Relaxed structures: Fd-3m NdPt2(111) on P21/c La2SiO5(010)

5 cells of NdPt2(111) on 2 of La2SiO5(010), with [1-21] along [100]; the film is strained by −1.8% and −3.2% in the plane and +2.5% along its normal. The learned potential PET-MAD placed the film on the substrate, for up to three pairs of terminations. DFT then relaxed up to 6 Å on each side of the interface, with the rest of the substrate held and the rest of the film rigid, and the same atoms of each slab alone.

The strained slab of Fd-3m NdPt2(111) alone (30 Nd and 60 Pt atoms), relaxed in r2SCAN+rVV10:
90
Lattice="-2.962 8.7938 0 -14.0234 0 0 0 0 26.88" pbc="T T F"
Pt -1.337 1.069 6.998
Pt -10.343 2.827 6.999
Pt -5.327 4.586 6.999
Pt -14.332 6.346 6.999
Pt -9.317 8.104 6.999
Nd -12.363 0.475 7.391
Nd -7.346 2.233 7.391
Nd -2.33 3.991 7.391
Nd -11.336 5.752 7.391
Nd -6.32 7.51 7.391
Pt -5.386 0.505 9.243
Pt -9.835 1.387 9.249
Pt -14.392 2.262 9.244
Pt -4.818 3.145 9.249
Pt -9.376 4.022 9.243
Pt -13.825 4.904 9.249
Pt -4.359 5.781 9.243
Pt -8.807 6.663 9.249
Pt -13.365 7.539 9.244
Pt -3.791 8.421 9.249
Pt -2.848 1.337 9.251
Pt -11.854 3.096 9.251
Pt -6.837 4.854 9.251
Pt -15.844 6.614 9.251
Pt -10.826 8.372 9.251
Nd -12.37 0.494 10.847
Nd -7.353 2.253 10.847
Nd -2.336 4.012 10.847
Nd -11.343 5.771 10.847
Nd -6.326 7.529 10.847
Pt -4.357 1.66 11.475
Pt -13.363 3.419 11.475
Pt -8.346 5.178 11.475
Pt -3.329 6.937 11.475
Pt -12.336 8.695 11.475
Nd -1.359 1.079 12.075
Nd -10.365 2.838 12.075
Nd -5.348 4.597 12.075
Nd -14.355 6.356 12.075
Nd -9.338 8.114 12.075
Pt -10.881 0.192 13.737
Pt -3.868 0.196 13.741
Pt -8.379 1.076 13.742
Pt -12.874 1.955 13.741
Pt -5.865 1.951 13.737
Pt -3.361 2.835 13.742
Pt -14.871 3.709 13.737
Pt -7.857 3.714 13.741
Pt -12.368 4.594 13.742
Pt -9.854 5.468 13.737
Pt -2.84 5.473 13.741
Pt -7.351 6.353 13.742
Pt -11.847 7.231 13.741
Pt -4.837 7.227 13.737
Pt -16.357 8.111 13.742
Nd -1.362 1.073 15.455
Nd -10.368 2.832 15.455
Nd -5.351 4.591 15.455
Nd -14.358 6.349 15.455
Nd -9.341 8.108 15.455
Pt -12.384 0.49 16.046
Pt -7.367 2.249 16.046
Pt -2.35 4.008 16.046
Pt -11.357 5.766 16.046
Pt -6.34 7.525 16.046
Nd -4.374 1.661 16.648
Nd -13.381 3.42 16.648
Nd -8.364 5.179 16.648
Nd -3.347 6.938 16.648
Nd -12.353 8.696 16.648
Pt -2.503 0.014 18.419
Pt -13.937 0.626 18.412
Pt -6.73 0.831 18.414
Pt -11.509 1.773 18.419
Pt -8.92 2.385 18.412
Pt -1.713 2.59 18.414
Pt -6.492 3.531 18.419
Pt -3.903 4.144 18.412
Pt -10.72 4.348 18.414
Pt -15.499 5.29 18.419
Pt -12.91 5.902 18.412
Pt -5.703 6.107 18.414
Pt -10.482 7.049 18.419
Pt -7.893 7.661 18.412
Pt -14.709 7.866 18.414
Nd -4.331 1.676 19.987
Nd -13.337 3.435 19.987
Nd -8.32 5.194 19.987
Nd -3.303 6.952 19.987
Nd -12.31 8.711 19.987

The interface (40 La, 30 Nd, 100 O, 60 Pt and 20 Si atoms), relaxed in r2SCAN+rVV10:
250
Lattice="-2.962 8.7938 0 -14.0234 0 0 0 0 46.08" pbc="T T F"
O -14.304 3.738 6.577
O -7.292 3.738 6.577
O -14.206 1.078 7.364
O -7.194 1.078 7.364
O -12.997 7.808 7.373
O -5.986 7.808 7.373
La -15.125 8.633 7.421
La -8.114 8.633 7.421
La -13.105 5.48 7.624
La -6.093 5.48 7.624
Si -14.403 2.646 7.731
Si -7.391 2.646 7.731
O -15.271 6.298 7.809
O -8.259 6.298 7.809
O -10.758 5.423 8.161
O -3.746 5.423 8.161
O -8.732 2.623 8.73
O -1.72 2.623 8.73
O -13.217 3.132 8.789
O -6.206 3.132 8.789
Si -9.469 6.111 8.879
Si -2.457 6.111 8.879
La -8.865 0.142 9.056
La -1.853 0.142 9.056
O -11.228 0.94 9.178
O -4.216 0.94 9.178
O -9.674 7.703 9.291
O -2.663 7.703 9.291
La -10.927 3.392 9.57
La -3.915 3.392 9.57
O -9.116 5.214 10.179
O -2.104 5.214 10.179
O -12.694 5.254 10.215
O -5.683 5.254 10.215
La -14.498 3.397 10.937
La -7.487 3.397 10.937
La -12.448 0.075 11.121
La -5.437 0.075 11.121
O -7.677 0.999 11.098
O -0.666 0.999 11.098
O -13.076 7.767 11.073
O -6.064 7.767 11.073
O -12.306 2.571 11.549
O -5.294 2.571 11.549
Si -12.902 6.204 11.495
Si -5.89 6.204 11.495
O -9.832 3.191 11.813
O -2.82 3.191 11.813
O -14.154 5.59 12.353
O -7.142 5.59 12.353
O -11.675 6.218 12.603
O -4.664 6.218 12.603
Si -11.109 2.626 12.657
Si -4.097 2.626 12.657
O -16.326 7.8 13.021
O -9.314 7.8 13.021
La -11.579 8.693 13.007
La -4.567 8.693 13.007
O -10.912 1.05 13.066
O -3.9 1.05 13.066
La -9.478 5.372 13.227
La -2.466 5.372 13.227
O -11.347 3.582 13.928
O -4.335 3.582 13.928
O -14.853 3.582 13.967
O -7.841 3.582 13.967
La -12.984 5.372 14.668
La -5.972 5.372 14.668
O -7.406 1.05 14.83
O -0.394 1.05 14.83
O -12.82 7.8 14.875
O -5.808 7.8 14.875
La -15.085 8.693 14.888
La -8.073 8.693 14.888
Si -14.614 2.626 15.238
Si -7.603 2.626 15.238
O -15.181 6.218 15.292
O -8.17 6.218 15.292
O -10.648 5.59 15.542
O -3.637 5.59 15.542
O -13.349 3.204 16.104
O -6.337 3.204 16.104
O -8.816 2.575 16.354
O -1.804 2.575 16.354
Si -9.383 6.167 16.408
Si -2.371 6.167 16.408
La -8.912 0.101 16.758
La -1.9 0.101 16.758
O -11.177 0.994 16.771
O -4.165 0.994 16.771
O -16.591 7.744 16.817
O -9.579 7.744 16.817
La -11.013 3.422 16.978
La -4.002 3.422 16.978
O -12.65 5.212 17.718
O -9.144 5.212 17.679
O -5.638 5.212 17.718
O -2.132 5.212 17.679
La -14.519 3.422 18.419
La -7.508 3.422 18.419
La -12.418 0.101 18.639
La -5.406 0.101 18.639
O -7.671 0.994 18.625
O -0.659 0.994 18.625
O -13.085 7.744 18.58
O -6.074 7.744 18.58
O -12.322 2.575 19.043
O -5.31 2.575 19.043
Si -12.888 6.167 18.989
Si -5.877 6.167 18.989
O -9.843 3.204 19.293
O -2.831 3.204 19.293
O -14.148 5.567 19.849
O -7.141 5.591 19.86
O -11.687 6.239 20.108
O -4.653 6.229 20.085
Si -11.108 2.632 20.151
Si -4.094 2.602 20.157
O -16.314 7.819 20.541
O -9.305 7.785 20.54
O -3.89 1.031 20.566
O -10.905 1.063 20.577
La -2.452 5.384 20.649
La -11.557 8.703 20.569
La -4.53 8.721 20.58
La -9.512 5.346 20.763
O -7.912 3.503 21.437
O -4.333 3.533 21.444
O -11.368 3.619 21.386
O -14.839 3.598 21.629
La -5.981 5.405 22.102
La -12.952 5.352 22.152
O -7.349 1.05 22.434
O -5.771 7.81 22.421
La -8.049 8.585 22.412
La -15.019 8.733 22.421
O -14.282 1.1 22.456
O -12.774 7.9 22.483
Si -7.635 2.63 22.756
O -3.641 5.609 22.832
O -15.152 6.254 22.767
Si -14.519 2.66 22.9
O -8.226 6.094 22.912
O -10.786 5.863 22.959
O -6.363 3.345 23.541
O -13.327 3.359 23.814
Si -2.411 6.12 23.754
O -8.783 2.56 23.938
Si -9.536 6.204 23.934
O -1.733 2.5 23.986
O -4.17 0.975 24.223
La -4 3.291 24.195
La -8.8 0.134 24.411
La -1.89 0.132 24.445
O -11.123 0.828 24.408
O -2.651 7.615 24.362
O -9.524 7.787 24.383
O -2.328 5.076 24.98
La -11.052 3.14 25.071
O -9.531 5.131 25.13
Nd -7.487 4.128 25.556
Nd -14.934 8.136 26.024
Nd -5.427 0.428 26.132
Nd -14.797 3.477 26.072
Nd -4.268 6.171 26.406
Pt -0.938 0.345 27.247
Pt -4.967 3.509 27.282
Pt -8.026 0.124 27.636
Pt -10.025 1.949 27.617
Pt -6.304 8.072 27.733
Pt -2.945 1.951 27.767
Pt -12.202 3.771 27.75
Pt -7.43 2.668 27.927
Pt -14.07 5.678 27.852
Pt -12.598 1.158 27.989
Pt -6.793 5.483 28.001
Pt -11.515 6.334 27.995
Pt -8.857 7.196 28.106
Pt -2.608 4.575 28.179
Pt -16.267 7.275 28.269
Nd -9.496 4.493 29.079
Nd -13.423 8.207 29.357
Nd -5.384 1.083 29.51
Nd -14.5 2.815 29.53
Nd -4.535 6.377 29.766
Pt -2.416 0.479 30.104
Pt -11.396 2.328 30.13
Pt -6.373 3.936 30.154
Pt -15.35 5.747 30.246
Pt -10.492 7.671 30.155
Nd -8.453 1.74 30.771
Nd -3.436 3.404 30.812
Nd -12.368 5.249 30.753
Nd -7.562 6.88 30.811
Nd -16.392 8.745 30.857
Pt -10.948 0.8 32.439
Pt -3.939 0.796 32.436
Pt -1.436 1.68 32.441
Pt -12.945 2.554 32.436
Pt -5.931 2.559 32.439
Pt -10.442 3.439 32.441
Pt -14.938 4.318 32.439
Pt -7.928 4.313 32.436
Pt -5.425 5.198 32.441
Pt -9.921 6.076 32.439
Pt -2.911 6.072 32.436
Pt -14.432 6.956 32.441
Pt -11.918 7.831 32.436
Pt -4.904 7.835 32.439
Pt -9.415 8.715 32.441
Nd -8.439 1.678 34.144
Nd -3.422 3.437 34.144
Nd -12.429 5.196 34.144
Nd -7.412 6.954 34.144
Nd -16.418 8.713 34.144
Pt -5.44 1.092 34.734
Pt -14.446 2.851 34.734
Pt -9.43 4.61 34.734
Pt -4.413 6.369 34.734
Pt -13.419 8.127 34.734
Nd -2.446 0.506 35.435
Nd -11.453 2.265 35.435
Nd -6.436 4.023 35.435
Nd -15.442 5.782 35.435
Nd -10.425 7.541 35.435
Pt -9.47 0.512 37.028
Pt -13.961 1.39 37.033
Pt -6.957 1.381 37.021
Pt -4.453 2.271 37.028
Pt -8.944 3.148 37.033
Pt -1.94 3.14 37.021
Pt -13.46 4.029 37.028
Pt -10.947 4.898 37.021
Pt -3.927 4.907 37.033
Pt -8.443 5.788 37.028
Pt -12.933 6.666 37.033
Pt -5.93 6.657 37.021
Pt -3.426 7.547 37.028
Pt -14.936 8.416 37.021
Pt -7.916 8.425 37.033
Nd -2.459 0.502 39.058
Nd -11.465 2.26 39.058
Nd -6.449 4.019 39.058
Nd -15.455 5.778 39.058
Nd -10.438 7.537 39.058
Pt -8.464 1.668 39.286
Pt -3.447 3.426 39.286
Pt -12.454 5.185 39.286
Pt -7.437 6.944 39.286
Pt -16.443 8.703 39.286

The strained slab of Fd-3m NdPt2(111) alone (30 Nd and 60 Pt atoms), relaxed in r2SCAN+rVV10:
90
Lattice="-2.962 8.7938 0 -14.0234 0 0 0 0 26.88" pbc="T T F"
Nd -5.436 1.103 7.046
Nd -14.443 2.862 7.046
Nd -9.426 4.621 7.046
Nd -4.409 6.38 7.046
Nd -13.415 8.139 7.046
Pt -0.961 0.037 8.591
Pt -7.791 0.28 8.582
Pt -12.598 1.196 8.591
Pt -9.967 1.795 8.591
Pt -2.774 2.039 8.582
Pt -7.581 2.955 8.591
Pt -4.95 3.554 8.591
Pt -11.781 3.798 8.582
Pt -2.564 4.713 8.591
Pt -13.957 5.313 8.591
Pt -6.764 5.557 8.582
Pt -11.571 6.472 8.591
Pt -8.94 7.072 8.591
Pt -15.77 7.315 8.582
Pt -6.554 8.231 8.591
Nd -5.445 1.099 10.32
Nd -14.452 2.858 10.32
Nd -9.434 4.617 10.32
Nd -4.417 6.376 10.32
Nd -13.424 8.134 10.32
Pt -2.448 0.517 10.856
Pt -11.454 2.276 10.856
Pt -6.438 4.035 10.856
Pt -15.444 5.794 10.856
Pt -10.427 7.552 10.856
Nd -8.458 1.687 11.464
Nd -3.441 3.446 11.464
Nd -12.447 5.205 11.464
Nd -7.43 6.963 11.464
Nd -16.437 8.722 11.464
Pt -10.96 0.805 13.136
Pt -3.95 0.8 13.133
Pt -1.447 1.685 13.137
Pt -12.957 2.559 13.133
Pt -5.943 2.563 13.136
Pt -10.454 3.443 13.137
Pt -14.95 4.322 13.136
Pt -7.94 4.318 13.133
Pt -5.437 5.202 13.137
Pt -9.933 6.081 13.136
Pt -2.923 6.077 13.133
Pt -14.443 6.961 13.137
Pt -11.929 7.835 13.133
Pt -4.916 7.84 13.136
Pt -9.426 8.72 13.137
Nd -8.451 1.683 14.84
Nd -3.434 3.441 14.84
Nd -12.44 5.2 14.84
Nd -7.423 6.959 14.84
Nd -16.43 8.718 14.84
Pt -5.452 1.097 15.431
Pt -14.458 2.856 15.431
Pt -9.441 4.614 15.431
Pt -4.424 6.373 15.431
Pt -13.431 8.132 15.431
Nd -2.458 0.51 16.132
Nd -11.464 2.269 16.132
Nd -6.447 4.028 16.132
Nd -15.454 5.787 16.132
Nd -10.437 7.545 16.132
Pt -9.482 0.516 17.725
Pt -13.972 1.394 17.729
Pt -6.969 1.385 17.717
Pt -4.465 2.275 17.725
Pt -1.952 3.144 17.717
Pt -8.955 3.153 17.729
Pt -13.471 4.034 17.725
Pt -10.958 4.903 17.717
Pt -3.938 4.912 17.729
Pt -8.454 5.793 17.725
Pt -12.945 6.671 17.729
Pt -5.941 6.662 17.717
Pt -3.437 7.551 17.725
Pt -14.948 8.421 17.717
Pt -7.928 8.429 17.729
Nd -2.471 0.506 19.755
Nd -11.477 2.265 19.755
Nd -6.46 4.024 19.755
Nd -15.466 5.783 19.755
Nd -10.45 7.541 19.755
Pt -8.476 1.672 19.983
Pt -3.459 3.431 19.983
Pt -12.465 5.19 19.983
Pt -7.448 6.948 19.983
Pt -16.455 8.707 19.983

The interface (40 La, 30 Nd, 100 O, 60 Pt and 20 Si atoms), relaxed in r2SCAN+rVV10:
250
Lattice="-2.962 8.7938 0 -14.0234 0 0 0 0 46.08" pbc="T T F"
O -14.304 3.738 6.929
O -7.292 3.738 6.929
O -14.206 1.078 7.716
O -7.194 1.078 7.716
O -12.997 7.808 7.725
O -5.986 7.808 7.725
La -15.125 8.633 7.773
La -8.114 8.633 7.773
La -13.105 5.48 7.976
La -6.093 5.48 7.976
Si -14.403 2.646 8.083
Si -7.391 2.646 8.083
O -15.271 6.298 8.161
O -8.259 6.298 8.161
O -10.758 5.423 8.513
O -3.746 5.423 8.513
O -8.732 2.623 9.082
O -1.72 2.623 9.082
O -13.217 3.132 9.141
O -6.206 3.132 9.141
Si -9.469 6.111 9.231
Si -2.457 6.111 9.231
La -8.865 0.142 9.408
La -1.853 0.142 9.408
O -11.228 0.94 9.53
O -4.216 0.94 9.53
O -9.674 7.703 9.643
O -2.663 7.703 9.643
La -10.927 3.392 9.922
La -3.915 3.392 9.922
O -9.116 5.214 10.531
O -2.104 5.214 10.531
O -12.694 5.254 10.567
O -5.683 5.254 10.567
La -14.498 3.397 11.289
La -7.487 3.397 11.289
O -7.677 0.999 11.45
O -0.666 0.999 11.45
O -13.076 7.767 11.425
O -6.064 7.767 11.425
La -12.448 0.075 11.473
La -5.437 0.075 11.473
Si -12.902 6.204 11.847
Si -5.89 6.204 11.847
O -12.306 2.571 11.901
O -5.294 2.571 11.901
O -9.832 3.191 12.165
O -2.82 3.191 12.165
O -14.154 5.59 12.705
O -7.142 5.59 12.705
Si -11.109 2.626 13.009
Si -4.097 2.626 13.009
O -11.675 6.218 12.955
O -4.664 6.218 12.955
O -10.912 1.05 13.418
O -3.9 1.05 13.418
O -16.326 7.8 13.373
O -9.314 7.8 13.373
La -11.579 8.693 13.359
La -4.567 8.693 13.359
La -9.478 5.372 13.579
La -2.466 5.372 13.579
O -14.853 3.582 14.319
O -11.347 3.582 14.28
O -7.841 3.582 14.319
O -4.335 3.582 14.28
La -12.984 5.372 15.021
La -5.972 5.372 15.021
O -7.406 1.05 15.182
O -0.394 1.05 15.182
O -12.82 7.8 15.227
O -5.808 7.8 15.227
La -15.085 8.693 15.24
La -8.073 8.693 15.24
Si -14.614 2.626 15.59
Si -7.603 2.626 15.59
O -15.181 6.218 15.645
O -8.17 6.218 15.645
O -10.648 5.59 15.894
O -3.637 5.59 15.894
O -13.349 3.204 16.456
O -6.337 3.204 16.456
O -8.816 2.575 16.706
O -1.804 2.575 16.706
Si -9.383 6.167 16.76
Si -2.371 6.167 16.76
La -8.912 0.101 17.11
La -1.9 0.101 17.11
O -11.177 0.994 17.123
O -4.165 0.994 17.123
O -16.591 7.744 17.169
O -9.579 7.744 17.169
La -11.013 3.422 17.33
La -4.002 3.422 17.33
O -9.144 5.212 18.031
O -2.132 5.212 18.031
O -12.65 5.212 18.07
O -5.638 5.212 18.07
La -14.519 3.422 18.771
La -7.508 3.422 18.771
O -13.085 7.744 18.932
O -6.074 7.744 18.932
La -12.418 0.101 18.991
La -5.406 0.101 18.991
O -7.671 0.994 18.977
O -0.659 0.994 18.977
Si -12.888 6.167 19.341
Si -5.877 6.167 19.341
O -12.322 2.575 19.395
O -5.31 2.575 19.395
O -9.843 3.204 19.645
O -2.831 3.204 19.645
O -14.15 5.562 20.2
O -7.156 5.627 20.202
Si -11.109 2.622 20.502
Si -4.096 2.614 20.511
O -11.685 6.215 20.459
O -4.664 6.213 20.455
O -16.312 7.744 20.836
O -10.88 1.051 20.888
O -9.324 7.757 20.896
La -11.57 8.692 20.906
La -4.538 8.709 20.898
O -3.908 1.048 20.954
La -9.504 5.343 21.094
La -2.461 5.37 21.054
O -7.72 3.561 21.683
O -11.36 3.568 21.777
O -4.321 3.592 21.766
O -14.977 3.678 21.996
O -14.166 1.193 22.332
La -5.957 5.351 22.445
La -13.028 5.404 22.489
O -7.288 1.117 22.733
La -15.062 8.734 22.712
O -5.785 7.734 22.793
O -12.788 7.829 22.75
La -8.082 8.569 22.791
Si -7.542 2.703 23.026
Si -14.562 2.569 23.087
O -15.21 6.235 23.133
O -8.262 6.068 23.272
O -10.783 5.627 23.38
O -3.668 5.439 23.627
O -8.828 2.743 24.047
O -13.355 3.187 24.013
O -6.352 3.402 23.951
O -1.668 2.155 24.219
Si -2.402 6.256 24.231
Si -9.558 6.195 24.291
O -2.706 7.857 24.339
La -8.752 0.308 24.706
O -4.262 0.805 24.657
O -11.127 0.871 24.73
La -3.855 3.075 24.672
O -9.643 7.757 24.732
La -11.121 3.322 24.781
La -5.009 8.53 24.862
O -9.573 5.237 25.607
O -15.959 5.763 25.71
Nd -7.683 3.955 25.935
Nd -14.671 7.869 26.138
Nd -14.342 2.446 26.396
Nd -5.326 0.28 26.759
Nd -3.974 5.858 27.314
Pt -6.768 6.501 27.448
Pt -8.054 1.242 27.462
Pt -3.153 2.817 27.541
Pt -12.339 4.245 27.488
Pt -16.58 8.646 27.684
Nd -10.389 6.403 27.751
Nd -14.963 5.169 28.222
Nd -10.933 1.802 28.274
Nd -2.264 0.132 28.469
Nd -6.014 3.341 28.521
Pt -8.141 5.226 29.634
Pt -14.601 7.852 29.601
Pt -6.622 0.791 29.818
Pt -10.612 4.33 29.85
Pt -12.614 6.114 29.781
Pt -7.636 7.853 29.752
Pt -12.085 8.723 29.781
Pt -1.576 2.633 29.909
Pt -3.561 4.387 29.879
Pt -3.101 7.028 29.915
Pt -4.125 1.74 30.042
Pt -8.604 2.58 29.971
Pt -13.111 3.474 30.034
Pt -5.641 6.101 29.997
Pt -13.581 0.86 30.134
Nd -10.122 7.003 31.331
Nd -11.083 1.692 31.601
Nd -15.103 5.28 31.567
Nd -6.143 3.481 31.684
Nd -5.092 8.741 31.683
Pt -9.095 4.167 32.144
Pt -13.141 7.593 32.115
Pt -5.176 0.461 32.171
Pt -14.185 2.35 32.237
Pt -4.068 5.807 32.192
Nd -8.126 1.138 32.737
Nd -3.109 2.897 32.737
Nd -12.115 4.655 32.737
Nd -7.098 6.414 32.737
Nd -16.105 8.173 32.737
Pt -10.639 0.256 34.428
Pt -3.626 0.261 34.425
Pt -1.112 1.135 34.429
Pt -12.632 2.019 34.425
Pt -5.622 2.015 34.428
Pt -10.118 2.894 34.429
Pt -14.629 3.774 34.428
Pt -7.615 3.778 34.425
Pt -5.101 4.653 34.429
Pt -9.612 5.532 34.428
Pt -2.598 5.537 34.425
Pt -14.108 6.411 34.429
Pt -11.604 7.296 34.425
Pt -4.595 7.291 34.428
Pt -9.091 8.17 34.429
Nd -8.129 1.135 36.176
Nd -3.112 2.894 36.176
Nd -12.118 4.653 36.176
Nd -7.101 6.411 36.176
Nd -16.107 8.17 36.176
Pt -11.131 1.721 36.69
Pt -6.114 3.479 36.69
Pt -15.12 5.238 36.69
Pt -10.103 6.997 36.69
Pt -5.086 8.756 36.69
Nd -5.115 0.55 37.739
Nd -14.122 2.308 37.739
Nd -9.105 4.067 37.739
Nd -4.088 5.826 37.739
Nd -13.094 7.585 37.739
Pt -12.133 0.538 38.972
Pt -9.597 1.425 38.958
Pt -2.606 1.447 38.968
Pt -7.116 2.296 38.972
Pt -11.613 3.206 38.968
Pt -4.58 3.184 38.958
Pt -2.099 4.055 38.972
Pt -13.587 4.943 38.958
Pt -6.596 4.965 38.968
Pt -11.106 5.814 38.972
Pt -15.602 6.724 38.968
Pt -8.57 6.702 38.958
Pt -6.089 7.573 38.972
Pt -10.585 8.483 38.968
Pt -3.553 8.46 38.958

The strained slab of Fd-3m NdPt2(111) alone (30 Nd and 60 Pt atoms), relaxed in r2SCAN+rVV10:
90
Lattice="-2.962 8.7938 0 -14.0234 0 0 0 0 25.6" pbc="T T F"
Nd -5.145 0.479 6.947
Nd -14.148 2.243 6.941
Nd -9.136 3.999 6.94
Nd -4.113 5.755 6.946
Nd -13.125 7.516 6.939
Pt -8.144 1.06 7.513
Pt -3.122 2.826 7.514
Pt -12.134 4.575 7.513
Pt -7.122 6.336 7.513
Pt -16.113 8.094 7.513
Nd -11.123 1.651 8.221
Nd -6.11 3.411 8.219
Nd -15.111 5.169 8.223
Nd -10.1 6.927 8.22
Nd -5.077 8.688 8.218
Pt -13.626 0.784 9.805
Pt -6.614 0.773 9.799
Pt -4.111 1.658 9.825
Pt -8.607 2.542 9.809
Pt -1.597 2.533 9.801
Pt -13.116 3.417 9.833
Pt -10.603 4.292 9.798
Pt -3.591 4.3 9.812
Pt -8.099 5.176 9.833
Pt -5.585 6.05 9.793
Pt -12.598 6.06 9.808
Pt -3.083 6.934 9.828
Pt -14.594 7.809 9.805
Pt -7.58 7.818 9.808
Pt -12.09 8.694 9.831
Nd -11.122 1.657 11.544
Nd -6.105 3.415 11.543
Nd -15.112 5.174 11.545
Nd -10.094 6.933 11.544
Nd -5.078 8.692 11.542
Pt -5.122 0.477 12.104
Pt -14.129 2.233 12.105
Pt -9.113 3.994 12.105
Pt -4.097 5.754 12.105
Pt -13.1 7.511 12.106
Nd -8.113 1.066 12.673
Nd -3.096 2.824 12.673
Nd -12.103 4.583 12.673
Nd -7.086 6.342 12.673
Nd -16.092 8.101 12.673
Pt -10.627 0.184 14.363
Pt -3.613 0.188 14.36
Pt -1.099 1.063 14.365
Pt -12.619 1.947 14.36
Pt -5.61 1.943 14.363
Pt -10.106 2.821 14.365
Pt -14.616 3.701 14.363
Pt -7.603 3.706 14.36
Pt -5.089 4.58 14.365
Pt -9.599 5.46 14.363
Pt -2.586 5.465 14.36
Pt -14.095 6.339 14.365
Pt -11.592 7.223 14.36
Pt -4.582 7.219 14.363
Pt -9.078 8.098 14.365
Nd -8.116 1.063 16.112
Nd -3.099 2.821 16.112
Nd -12.105 4.58 16.112
Nd -7.088 6.339 16.112
Nd -16.095 8.098 16.112
Pt -11.118 1.648 16.625
Pt -6.101 3.407 16.625
Pt -15.108 5.166 16.625
Pt -10.091 6.925 16.625
Pt -5.074 8.683 16.625
Nd -5.103 0.477 17.674
Nd -14.109 2.236 17.674
Nd -9.092 3.995 17.674
Nd -4.075 5.754 17.674
Nd -13.082 7.513 17.674
Pt -12.121 0.465 18.908
Pt -9.585 1.353 18.894
Pt -2.594 1.375 18.903
Pt -7.104 2.224 18.908
Pt -11.6 3.134 18.903
Pt -4.568 3.111 18.894
Pt -2.087 3.983 18.908
Pt -13.574 4.87 18.894
Pt -6.583 4.893 18.903
Pt -11.093 5.742 18.908
Pt -8.557 6.629 18.894
Pt -15.59 6.651 18.903
Pt -6.076 7.5 18.908
Pt -10.573 8.41 18.903
Pt -3.541 8.388 18.894
